Relaxed structures: Pca21 Bi2MoO6(110) on P4/nmm CaHI(001)

1 cell of Bi2MoO6(110) on 6 of CaHI(001), with [001] along [110]; the film is strained by +3.7% and −0.4% in the plane and +0.1% along its normal. The learned potential PET-MAD placed the film on the substrate, for up to three pairs of terminations. DFT then relaxed up to 6 Å on each side of the interface, with the rest of the substrate held and the rest of the film rigid, and the same atoms of each slab alone.

The interface (32 Bi, 36 Ca, 36 H, 36 I, 16 Mo and 96 O atoms), relaxed in r2SCAN+rVV10:
252
Lattice="4.0116 4.0116 0 -12.0348 12.0348 0 0 0 60.48" pbc="T T F"
I -2.003 4.011 7.24
I 2.009 4.011 7.24
I -6.014 8.022 7.24
I -2.003 8.022 7.24
I -10.026 12.034 7.24
I -6.014 12.034 7.24
Ca 0.002 2.004 8.833
Ca -4.01 6.016 8.833
Ca 0.002 6.016 8.833
Ca -8.021 10.027 8.833
Ca -4.01 10.027 8.833
Ca -8.021 14.039 8.833
H 0.002 0 10.046
H 2.004 2.005 10.046
H -4.009 4.011 10.046
H 0.002 4.011 10.046
H -2.008 6.017 10.046
H 2.004 6.017 10.046
H -8.021 8.023 10.046
H -4.01 8.023 10.046
H -6.019 10.028 10.046
H -2.008 10.028 10.046
H -8.021 12.035 10.046
H -6.019 14.04 10.046
Ca -2.006 4.012 11.258
Ca 2.006 4.012 11.258
Ca -6.017 8.023 11.258
Ca -2.006 8.023 11.258
Ca -10.029 12.035 11.258
Ca -6.017 12.035 11.258
I 0 2.006 12.829
I -4.012 6.017 12.829
I 0 6.017 12.829
I -8.023 10.029 12.829
I -4.012 10.029 12.829
I -8.023 14.04 12.829
I -2.006 4.012 16.014
I 2.006 4.012 16.014
I -6.017 8.023 16.014
I -2.006 8.023 16.014
I -10.029 12.035 16.014
I -6.017 12.035 16.014
Ca 0 2.006 17.586
Ca -4.012 6.017 17.586
Ca 0 6.017 17.586
Ca -8.023 10.029 17.586
Ca -4.012 10.029 17.586
Ca -8.023 14.04 17.586
H 0 0 18.801
H -2.006 2.006 18.801
H 2.006 2.006 18.801
H -4.012 4.012 18.801
H 0 4.012 18.801
H -6.017 6.017 18.801
H -2.006 6.017 18.801
H -8.023 8.023 18.801
H -4.012 8.023 18.801
H -10.029 10.029 18.801
H -6.017 10.029 18.801
H -8.023 12.035 18.801
Ca -2.006 4.012 20.015
Ca 2.006 4.012 20.015
Ca -6.017 8.023 20.015
Ca -2.006 8.023 20.015
Ca -10.029 12.035 20.015
Ca -6.017 12.035 20.015
I 0 2.006 21.587
I -4.012 6.017 21.587
I 0 6.017 21.587
I -8.023 10.029 21.587
I -4.012 10.029 21.587
I -8.023 14.04 21.587
I -2.006 4.012 24.772
I 2.006 4.012 24.772
I -6.017 8.023 24.772
I -2.006 8.023 24.772
I -10.029 12.035 24.772
I -6.017 12.035 24.772
Ca 0.01 2.001 26.333
Ca -4.013 6.025 26.343
Ca 0.004 6.027 26.324
Ca -8.027 10.024 26.323
Ca -4.008 10.023 26.34
Ca -8.024 14.034 26.361
H 0.003 0.005 27.548
H -2.001 2.006 27.524
H 1.998 2.002 27.543
H -4.014 4.02 27.534
H 0.015 4.024 27.521
H -1.998 6.036 27.532
H -8.013 8.018 27.543
H -10.012 10.023 27.533
H -6.021 10.009 27.537
H -8.03 12.004 27.528
H -6.019 6.021 27.561
H -4.012 8.026 27.556
Ca -1.982 4.021 28.687
Ca 2.014 4.011 28.747
Ca -6.014 12.008 28.698
Ca -6.014 8.018 28.78
Ca -2.015 8.041 28.775
Ca -10.041 12.035 28.782
I 0.048 6.044 30.249
I -8.013 14.001 30.208
I -0.019 2.053 30.333
I -3.981 6.007 30.307
I -8.035 9.997 30.321
I -4.041 10.039 30.363
O -10.381 11.993 32.505
O -2.225 8.243 32.804
O 2.99 3.344 33.036
Bi -1.57 5.697 33.324
O -5.932 6.964 33.27
Bi -7.667 11.912 33.311
Mo -11.515 11.619 33.778
O -3.749 4.914 33.888
O 0.546 5.649 33.927
Mo -1.507 9.412 33.883
O -7.523 9.888 33.978
O -5.62 11.691 34
O -1.303 3.693 34.066
O -7.102 13.968 34.488
Bi -5.427 9.579 34.666
Bi 0.797 3.524 34.807
O 0.234 0.937 34.935
O -9.196 12.106 34.942
O -1.525 6.559 35.314
Bi -2.903 3.066 35.425
O -4.325 7.029 35.451
O -2.343 9.098 35.465
Bi -8.954 9.046 35.58
O -9.195 14.648 36.293
O 1.46 5.054 36.377
O -6.619 9.027 36.397
O -4.602 10.927 36.389
Mo -2.918 7.098 36.461
O -7.064 12.132 36.505
Mo -8.663 12.946 36.473
O -0.53 3.053 36.591
Bi -0.579 0.86 37.29
O -3.095 5.639 37.431
Bi -6.659 6.66 37.486
O -3.456 8.415 37.608
O -9.726 12.212 37.659
O -0.99 7.507 37.934
Bi -6.337 10.382 38.106
O -8.706 9.725 38.152
O -7.508 13.959 38.217
Bi -0.277 4.402 38.34
O -2.438 3.504 38.858
O 2.033 4.473 39.039
Mo -4.059 4.349 39.146
O -6.078 8.443 39.054
O 0.061 2.427 39.171
Mo -10.09 10.374 39.164
O -4.039 10.417 39.185
O -5 5.931 39.279
Bi -4.073 8.166 39.88
O -10.804 11.856 40.018
Bi 2.047 2.124 40.117
O -8.22 11.313 40.132
O -2.6 5.729 40.301
O -6.121 13.244 40.512
Bi -1.695 1.84 40.7
O -0.498 7.646 40.702
O 0.033 5.06 40.826
Bi -7.693 7.76 40.937
O -5.906 10.85 41.545
O 2.627 3.87 41.648
O -5.439 7.818 41.638
Mo -1.461 5.766 41.658
Mo -7.489 11.784 41.675
O 0.654 1.83 41.773
O -3.399 9.785 41.77
O -8.329 13.418 41.929
Bi -11.427 11.598 42.487
O -1.975 4.376 42.603
O -2.198 7.142 42.648
Bi -5.4 5.466 42.725
O -8.406 10.827 42.832
O 0.188 6.223 43.203
Bi -5.138 9.207 43.292
O -7.474 8.426 43.358
O -6.256 12.681 43.408
Bi 0.99 3.172 43.518
O -1.202 2.268 44.048
O -4.842 7.207 44.245
O -8.766 15.273 44.23
Mo -2.823 3.113 44.337
Mo -8.855 9.138 44.355
O -2.804 9.182 44.376
O -10.738 13.226 44.362
O -3.764 4.696 44.469
Bi -2.837 6.931 45.071
O -9.568 10.62 45.208
O -6.984 10.077 45.322
Bi -8.752 12.923 45.308
O -1.364 4.494 45.492
O -4.885 12.009 45.702
Bi -0.46 0.605 45.89
O 0.738 6.41 45.893
O 1.269 3.825 46.016
Bi -6.457 6.524 46.127
O -4.67 9.614 46.736
Mo -0.225 4.531 46.848
O -4.204 6.583 46.828
O -8.172 14.669 46.839
Mo -6.253 10.549 46.866
O -2.164 8.55 46.961
O -10.145 12.629 46.963
O -7.094 12.182 47.12
Bi -10.191 10.362 47.678
O -0.739 3.14 47.793
O -0.963 5.906 47.838
Bi -4.229 4.26 47.913
O -7.122 9.634 48.091
O 1.488 4.936 48.379
O -6.201 7.164 48.395
Bi -3.941 7.954 48.514
O -4.956 11.534 48.568
Bi -9.755 13.992 48.714
O 0.021 1.174 49.42
O -2.583 3.507 49.444
O -7.544 14.049 49.433
Mo -1.622 1.961 49.471
Mo -7.508 7.754 49.529
O -3.739 5.988 49.614
O -1.573 7.955 49.629
O -9.519 12.018 49.589
Bi -1.641 5.561 50.344
O -5.593 8.546 50.397
O -3.528 10.415 50.605
Bi -7.516 11.73 50.607
O -8.145 9.132 50.691
O -0.401 3.424 50.799
O 1.71 5.443 51.087
Bi -11.096 11.389 51.175
O 2.394 2.639 51.27
Bi -1.026 9.03 51.402
O -2.911 4.706 51.914
Mo -5.146 9.148 52.049
O -6.863 13.348 51.969
Mo 0.843 3.072 52.061
O -0.804 6.9 52.129
O -8.973 11.241 52.107
O -5.617 10.913 52.269
O -3.573 8.585 52.523
Bi -8.87 9.107 52.698
O 0.251 1.633 52.814
Bi 1.17 6.678 52.783
O -6.295 8.316 53.051
O 0.81 4.337 53.303

The strained slab of Pca21 Bi2MoO6(110) alone (32 Bi, 16 Mo and 96 O atoms), relaxed in r2SCAN+rVV10:
144
Lattice="4.0116 4.0116 0 -12.0348 12.0348 0 0 0 34.56" pbc="T T F"
O -10.378 11.804 6.956
O -2.262 8.273 7.338
O 2.974 3.169 7.428
Bi -1.515 5.727 7.685
Bi -7.762 11.897 7.71
O -6.037 7.003 7.836
O -3.706 5.007 8.149
Mo -7.553 15.546 8.199
O 0.61 5.651 8.293
Mo -1.467 9.453 8.339
O -7.601 9.877 8.318
O -1.283 3.728 8.429
O -5.72 11.688 8.419
Bi -5.493 9.567 9.022
O -7.179 13.937 9.042
Bi 0.799 3.532 9.198
O 0.152 0.916 9.271
O -9.215 12.114 9.355
O -1.498 6.493 9.692
Bi -2.868 3.068 9.803
O -4.243 7.062 9.819
Bi -8.996 9.012 9.99
O -2.117 9.04 9.986
O -9.258 14.654 10.746
O 1.44 5.072 10.78
O -6.634 9.034 10.767
O -4.598 10.9 10.764
Mo -2.862 7.104 10.861
O -7.066 12.107 10.932
Mo -8.65 12.962 10.874
O -0.563 3.057 10.964
Bi -0.595 0.85 11.675
O -3.085 5.646 11.825
Bi -2.643 10.663 11.877
O -3.443 8.417 12.003
O -9.7 12.203 12.049
O -0.976 7.484 12.322
O -8.702 9.714 12.544
Bi -6.328 10.377 12.487
O -7.502 13.972 12.588
Bi -0.287 4.395 12.728
O -2.432 3.5 13.242
O 2.038 4.47 13.423
O -6.072 8.439 13.438
Mo -4.053 4.345 13.53
Mo -10.085 10.37 13.548
O 0.066 2.423 13.555
O -4.034 10.413 13.569
O -4.995 5.927 13.663
Bi -4.067 8.162 14.264
O -10.798 11.852 14.402
Bi 2.052 2.12 14.502
O -8.214 11.309 14.516
O -2.594 5.725 14.686
O -6.115 13.241 14.896
Bi -1.69 1.836 15.084
O -0.492 7.642 15.086
O 0.039 5.056 15.21
Bi -7.687 7.756 15.321
O -5.9 10.846 15.93
O 2.632 3.866 16.033
Mo -1.455 5.762 16.042
O -5.434 7.814 16.022
Mo -7.483 11.78 16.059
O 0.659 1.826 16.157
O -3.394 9.781 16.154
O -8.324 13.414 16.313
Bi -11.421 11.594 16.872
O -1.97 4.372 16.987
O -2.193 7.138 17.032
Bi -5.394 5.462 17.109
O -8.401 10.823 17.216
O 0.193 6.219 17.587
O -7.468 8.422 17.742
Bi -5.133 9.203 17.676
O -6.251 12.678 17.792
Bi 0.996 3.168 17.902
O -1.196 2.264 18.433
O -4.836 7.203 18.629
O -8.761 15.269 18.614
Mo -2.817 3.109 18.721
Mo -8.849 9.134 18.739
O -10.733 13.222 18.746
O -2.798 9.178 18.76
O -3.759 4.692 18.854
Bi -2.832 6.927 19.455
O -9.563 10.617 19.593
O -6.978 10.073 19.707
Bi -8.747 12.919 19.692
O -1.359 4.49 19.876
O -4.88 12.005 20.087
Bi -0.454 0.601 20.274
O 0.743 6.406 20.277
O 1.275 3.821 20.4
Bi -6.452 6.52 20.512
O -4.665 9.61 21.12
Mo -0.22 4.527 21.232
O -4.198 6.579 21.212
O -8.167 14.666 21.223
O -2.158 8.546 21.345
Mo -6.248 10.545 21.25
O -10.14 12.626 21.348
O -7.088 12.178 21.504
Bi -10.186 10.358 22.062
O -0.734 3.136 22.178
O -0.957 5.902 22.222
Bi -4.224 4.256 22.297
O -7.117 9.63 22.475
O 1.493 4.932 22.763
O -6.195 7.16 22.779
Bi -3.936 7.95 22.898
O -4.95 11.53 22.953
Bi -9.749 13.988 23.098
O 0.026 1.17 23.804
O -2.578 3.503 23.828
O -7.539 14.045 23.817
Mo -1.617 1.957 23.855
Mo -7.502 7.75 23.913
O -3.734 5.984 23.999
O -1.568 7.952 24.014
O -9.514 12.014 23.974
Bi -1.635 5.557 24.728
O -5.588 8.542 24.781
O -3.522 10.411 24.989
Bi -7.511 11.726 24.991
O -8.14 9.128 25.075
O -0.395 3.42 25.183
O 1.715 5.439 25.471
Bi -11.09 11.385 25.56
O 2.4 2.635 25.654
Bi -1.021 9.026 25.786
O -2.906 4.702 26.299
Mo 0.848 3.068 26.445
Mo -5.141 9.144 26.433
O -6.857 13.344 26.353
O -0.798 6.896 26.513
O -8.968 11.237 26.491
O -5.612 10.909 26.653
O -3.567 8.581 26.907
Bi -8.864 9.104 27.083
O 0.256 1.629 27.198
Bi 1.175 6.675 27.167
O -6.289 8.312 27.435
O 0.816 4.333 27.687

The interface (32 Bi, 36 Ca, 36 H, 36 I, 16 Mo and 96 O atoms), relaxed in r2SCAN+rVV10:
252
Lattice="4.0116 4.0116 0 -12.0348 12.0348 0 0 0 60.48" pbc="T T F"
I -2.003 4.011 7.158
I 2.009 4.011 7.158
I -6.014 8.022 7.158
I -2.003 8.022 7.158
I -10.026 12.034 7.158
I -6.014 12.034 7.158
Ca 0.002 2.004 8.751
Ca -4.01 6.016 8.751
Ca 0.002 6.016 8.751
Ca -8.021 10.027 8.751
Ca -4.01 10.027 8.751
Ca -8.021 14.039 8.751
H 0.002 0 9.963
H 2.004 2.005 9.963
H -4.009 4.011 9.963
H 0.002 4.011 9.963
H -2.008 6.017 9.963
H 2.004 6.017 9.963
H -8.021 8.023 9.963
H -4.01 8.023 9.963
H -6.019 10.028 9.963
H -2.008 10.028 9.963
H -8.021 12.035 9.963
H -6.019 14.04 9.963
Ca -2.006 4.012 11.175
Ca 2.006 4.012 11.175
Ca -6.017 8.023 11.175
Ca -2.006 8.023 11.175
Ca -10.029 12.035 11.175
Ca -6.017 12.035 11.175
I 0 2.006 12.747
I -4.012 6.017 12.747
I 0 6.017 12.747
I -8.023 10.029 12.747
I -4.012 10.029 12.747
I -8.023 14.04 12.747
I -2.006 4.012 15.932
I 2.006 4.012 15.932
I -6.017 8.023 15.932
I -2.006 8.023 15.932
I -10.029 12.035 15.932
I -6.017 12.035 15.932
Ca 0 2.006 17.504
Ca -4.012 6.017 17.504
Ca 0 6.017 17.504
Ca -8.023 10.029 17.504
Ca -4.012 10.029 17.504
Ca -8.023 14.04 17.504
H 0 0 18.718
H -2.006 2.006 18.718
H 2.006 2.006 18.718
H -4.012 4.012 18.718
H 0 4.012 18.718
H -6.017 6.017 18.718
H -2.006 6.017 18.718
H -8.023 8.023 18.718
H -4.012 8.023 18.718
H -10.029 10.029 18.718
H -6.017 10.029 18.718
H -8.023 12.035 18.718
Ca -2.006 4.012 19.933
Ca 2.006 4.012 19.933
Ca -6.017 8.023 19.933
Ca -2.006 8.023 19.933
Ca -10.029 12.035 19.933
Ca -6.017 12.035 19.933
I 0 2.006 21.505
I -4.012 6.017 21.505
I 0 6.017 21.505
I -8.023 10.029 21.505
I -4.012 10.029 21.505
I -8.023 14.04 21.505
I -2.006 4.012 24.69
I 2.006 4.012 24.69
I -6.017 8.023 24.69
I -2.006 8.023 24.69
I -10.029 12.035 24.69
I -6.017 12.035 24.69
Ca -0.002 2 26.23
Ca -4.004 6.013 26.245
Ca -4.007 10.038 26.246
Ca -0.002 6.01 26.271
Ca -8.024 10.036 26.263
Ca -8.019 14.034 26.255
H -1.988 2 27.438
H -0.007 3.98 27.431
H -6.008 6.016 27.446
H -3.995 8.029 27.442
H -6.008 10.046 27.45
H -10.035 14.022 27.443
H -4.011 4.016 27.459
H -2.017 6.014 27.453
H -8.024 8.03 27.452
H -10.032 10.033 27.472
H -12.025 12.035 27.451
H -8.023 12.04 27.468
Ca 2.009 3.986 28.606
Ca -5.992 8.03 28.608
Ca -2.016 4.006 28.675
Ca -1.993 8.016 28.669
Ca -10.029 12.035 28.687
Ca -6.029 12.056 28.696
I 0.017 5.961 30.106
I -0.009 1.984 30.229
I -8 10.025 30.204
I -3.96 10.053 30.163
I -4.019 6.048 30.265
I -8.062 14.066 30.259
O -2.366 3.79 32.489
O -6.283 12.315 32.583
O -1.074 7.239 32.894
Bi -5.649 9.677 33.186
O -9.921 11.02 33.209
Bi 0.221 3.835 33.265
Mo 0.42 7.526 33.71
Mo -5.586 13.415 33.74
O -7.839 8.892 33.762
O -3.534 9.63 33.779
O 0.423 1.818 33.86
O 2.295 3.669 33.932
O -5.404 7.682 33.908
O 0.755 5.915 34.556
Bi -9.493 13.59 34.55
Bi -3.32 7.494 34.691
O -3.912 4.925 34.772
O -1.247 4.033 34.97
O -5.604 10.577 35.142
Bi -7.016 7.053 35.282
O -6.519 13.08 35.259
Bi -1.001 1.006 35.515
O -8.367 10.847 35.533
O -1.39 6.633 36.147
O -2.697 9.038 36.273
O -10.643 13.059 36.291
O -8.619 14.955 36.282
O 0.962 4.094 36.436
Mo -0.611 5.009 36.38
O -4.657 7.017 36.445
Mo -6.896 11.14 36.401
Bi -4.727 4.807 37.146
Bi -10.663 10.681 37.352
O -4.898 11.876 37.419
O -7.491 12.489 37.488
O 0.666 6.32 37.615
O -6.834 9.807 37.564
O -1.482 4.359 37.755
Bi 1.715 2.389 37.99
O -0.641 1.754 38.093
Bi -4.376 8.348 38.215
O -6.59 7.422 38.82
Mo -2.145 2.338 38.933
O -2.111 8.402 38.912
O -10.092 12.477 38.923
O -4.083 6.357 39.045
Mo -8.173 8.356 38.95
O -8.053 14.449 39.047
O -9.013 9.989 39.204
Bi -8.099 12.181 39.762
O -2.882 3.714 39.922
O 1.353 4.959 39.878
Bi -2.072 6.049 40
O -5.079 11.41 40.106
O -0.496 2.795 40.478
O -4.146 9.009 40.633
Bi -1.81 9.79 40.567
O -6.94 9.253 40.683
Bi -11.728 11.779 40.793
O 2.126 2.852 41.323
O -1.514 7.791 41.52
O -9.45 11.844 41.504
Mo 0.505 3.696 41.611
Mo -5.527 9.721 41.629
O -7.411 13.809 41.637
O -0.437 5.279 41.744
O -3.488 5.753 41.651
Bi 0.491 7.514 42.346
O -6.24 11.204 42.483
Bi -9.436 9.495 42.583
O -3.656 10.66 42.597
O 1.964 5.077 42.767
O -5.569 8.581 42.977
O 0.054 2.982 43.168
Bi -9.167 13.223 43.165
O -11.45 12.431 43.291
Bi -3.129 7.107 43.402
O -5.354 6.186 44.011
Mo -0.909 1.103 44.123
Mo -6.937 7.12 44.141
O -0.876 7.166 44.103
O -8.856 11.241 44.114
O -2.848 5.122 44.236
O -6.817 13.213 44.238
O -7.777 8.754 44.395
Bi -6.864 10.945 44.953
O -1.646 2.478 45.113
O 2.588 3.724 45.068
Bi -0.836 4.814 45.191
O -3.843 10.175 45.297
O 0.74 1.56 45.668
O -2.91 7.773 45.824
Bi -0.575 8.555 45.757
O -5.704 8.018 45.874
Bi -10.493 10.543 45.984
O -8.673 13.651 46.514
O -0.279 6.555 46.71
O -8.215 10.609 46.695
Mo 1.74 2.461 46.802
O -2.252 4.518 46.841
Mo -4.291 8.486 46.82
O -6.175 12.574 46.827
O 0.799 4.043 46.935
Bi 1.726 6.279 47.536
O -2.335 9.381 47.698
O -5.005 9.968 47.674
Bi -8.201 8.259 47.774
O 3.199 3.806 48.17
O -4.3 7.334 48.155
O 1.265 1.728 48.341
O -10.185 11.16 48.251
Bi -7.948 11.981 48.367
Bi -1.883 5.889 48.628
Mo -5.757 5.891 49.282
O 0.364 5.977 49.325
Mo -11.519 11.777 49.34
O -6.589 7.519 49.423
O -7.699 9.978 49.421
O -1.618 3.905 49.472
O -4.113 5.109 49.459
O -5.593 11.963 49.478
Bi -5.561 9.658 50.19
O -7.82 14.33 50.214
O -2.761 8.941 50.327
O -9.596 12.167 50.449
Bi 0.44 3.623 50.487
O -0.08 1.032 50.617
Bi -3.141 3.29 51.028
O -1.846 6.498 51.126
Bi -9.007 9.18 51.167
O -4.903 7.099 51.347
O 1.095 5.251 51.831
O -4.553 11.09 51.827
O -6.893 9.133 51.897
O 2.282 2.822 52.015
O -1.024 3.112 51.973
Mo -9.212 13.091 51.968
Mo -3.177 7.149 52.121
O -7.587 12.76 52.451
Bi -0.936 0.994 52.577
Bi -6.684 7.129 52.734
O -2.867 8.681 52.954
O -10.274 12.345 53.118
O -3.391 5.998 53.353

The strained slab of Pca21 Bi2MoO6(110) alone (32 Bi, 16 Mo and 96 O atoms), relaxed in r2SCAN+rVV10:
144
Lattice="4.0116 4.0116 0 -12.0348 12.0348 0 0 0 34.56" pbc="T T F"
O -2.338 3.663 6.869
O -6.341 12.408 6.994
O -1.06 7.097 7.204
Bi -5.631 9.714 7.486
Bi 0.151 3.831 7.599
O -9.982 11.101 7.663
Mo 0.396 7.47 8.046
O -7.825 8.976 8.02
O 0.374 1.811 8.145
O -3.517 9.65 8.087
Mo -5.581 13.482 8.118
O -5.404 7.736 8.23
O 2.218 3.667 8.31
Bi -9.547 13.578 8.859
O 0.728 5.912 8.982
Bi -3.333 7.513 9.028
O -3.968 4.902 9.056
O -1.229 4.046 9.324
O -5.604 10.567 9.445
Bi -7.016 7.074 9.596
O -6.439 13.076 9.669
Bi 2.979 5.004 9.863
O -8.345 10.861 9.87
O -1.435 6.636 10.535
O -2.718 9.065 10.601
O -10.657 13.071 10.615
O -8.624 14.953 10.635
Mo -0.607 5.026 10.744
Mo -6.874 11.151 10.736
O 0.968 4.112 10.83
O -4.683 7.031 10.766
Bi -4.746 4.807 11.47
Bi -10.668 10.689 11.683
O -4.883 11.86 11.757
O -7.482 12.483 11.836
O -6.814 9.808 11.893
O 0.65 6.343 11.963
O -1.477 4.351 12.107
Bi 1.73 2.394 12.326
O -0.648 1.75 12.428
Bi -4.388 8.348 12.556
O -6.587 7.425 13.157
O -2.108 8.405 13.25
Mo -2.142 2.341 13.27
Mo -8.169 8.359 13.287
O -10.089 12.48 13.261
O -4.08 6.36 13.382
O -8.05 14.452 13.385
O -9.01 9.992 13.541
Bi -8.096 12.184 14.1
O 1.356 4.962 14.215
O -2.879 3.717 14.26
Bi -2.069 6.052 14.337
O -5.076 11.413 14.444
O -0.493 2.798 14.815
Bi -1.807 9.793 14.904
O -4.143 9.012 14.97
O -6.937 9.256 15.02
Bi -11.725 11.782 15.13
O 2.129 2.855 15.661
O -9.447 11.848 15.842
Mo 0.508 3.7 15.949
O -1.511 7.794 15.857
O -3.485 5.756 15.988
Mo -5.524 9.725 15.967
O -7.407 13.813 15.974
O -0.434 5.282 16.081
Bi 0.494 7.517 16.683
O -6.237 11.207 16.82
Bi -9.433 9.498 16.92
O -3.653 10.664 16.935
O 1.967 5.08 17.104
O -5.566 8.584 17.314
O 0.057 2.985 17.505
Bi -9.164 13.226 17.502
O -11.446 12.434 17.628
Bi -3.126 7.111 17.739
O -5.351 6.189 18.348
O -0.873 7.169 18.44
Mo -0.906 1.106 18.46
Mo -6.934 7.124 18.478
O -8.853 11.244 18.451
O -2.845 5.125 18.573
O -6.814 13.216 18.575
O -7.774 8.757 18.732
Bi -6.861 10.949 19.29
O 2.591 3.727 19.405
O -1.643 2.481 19.45
Bi -0.833 4.817 19.528
O -3.84 10.178 19.634
O 0.743 1.563 20.005
Bi -0.572 8.558 20.095
O -2.907 7.776 20.161
O -5.701 8.021 20.211
Bi -10.49 10.546 20.321
O -8.67 13.654 20.851
O -0.275 6.558 21.047
O -8.212 10.612 21.032
Mo 1.743 2.464 21.139
O -2.249 4.521 21.178
Mo -4.288 8.489 21.157
O -6.172 12.577 21.165
O 0.802 4.046 21.272
Bi 1.729 6.282 21.873
O -2.332 9.384 22.036
O -5.002 9.971 22.011
Bi -8.197 8.262 22.111
O 3.202 3.81 22.507
O -4.296 7.337 22.492
O -10.182 11.163 22.588
O 1.268 1.731 22.678
Bi -7.945 11.984 22.704
Bi -1.88 5.893 22.965
Mo -5.754 5.894 23.619
O 0.367 5.981 23.662
Mo -11.516 11.78 23.677
O -1.615 3.908 23.809
O -4.109 5.112 23.796
O -6.586 7.522 23.761
O -7.696 9.981 23.758
O -5.589 11.966 23.815
Bi -5.558 9.661 24.527
O -7.817 14.333 24.551
O -2.758 8.944 24.665
Bi 0.443 3.626 24.824
O -9.592 12.17 24.786
O -0.077 1.035 24.954
Bi -3.138 3.293 25.365
O -1.843 6.501 25.463
Bi -9.004 9.183 25.505
O -4.9 7.102 25.685
O 1.098 5.254 26.168
O -6.89 9.136 26.234
O -4.55 11.094 26.164
O -1.021 3.115 26.31
Mo -9.209 13.094 26.305
O 2.285 2.825 26.352
Mo -3.174 7.152 26.458
O -7.583 12.763 26.788
Bi -0.932 0.997 26.914
Bi -6.681 7.132 27.071
O -2.864 8.684 27.292
O -10.271 12.349 27.455
O -3.388 6.001 27.69
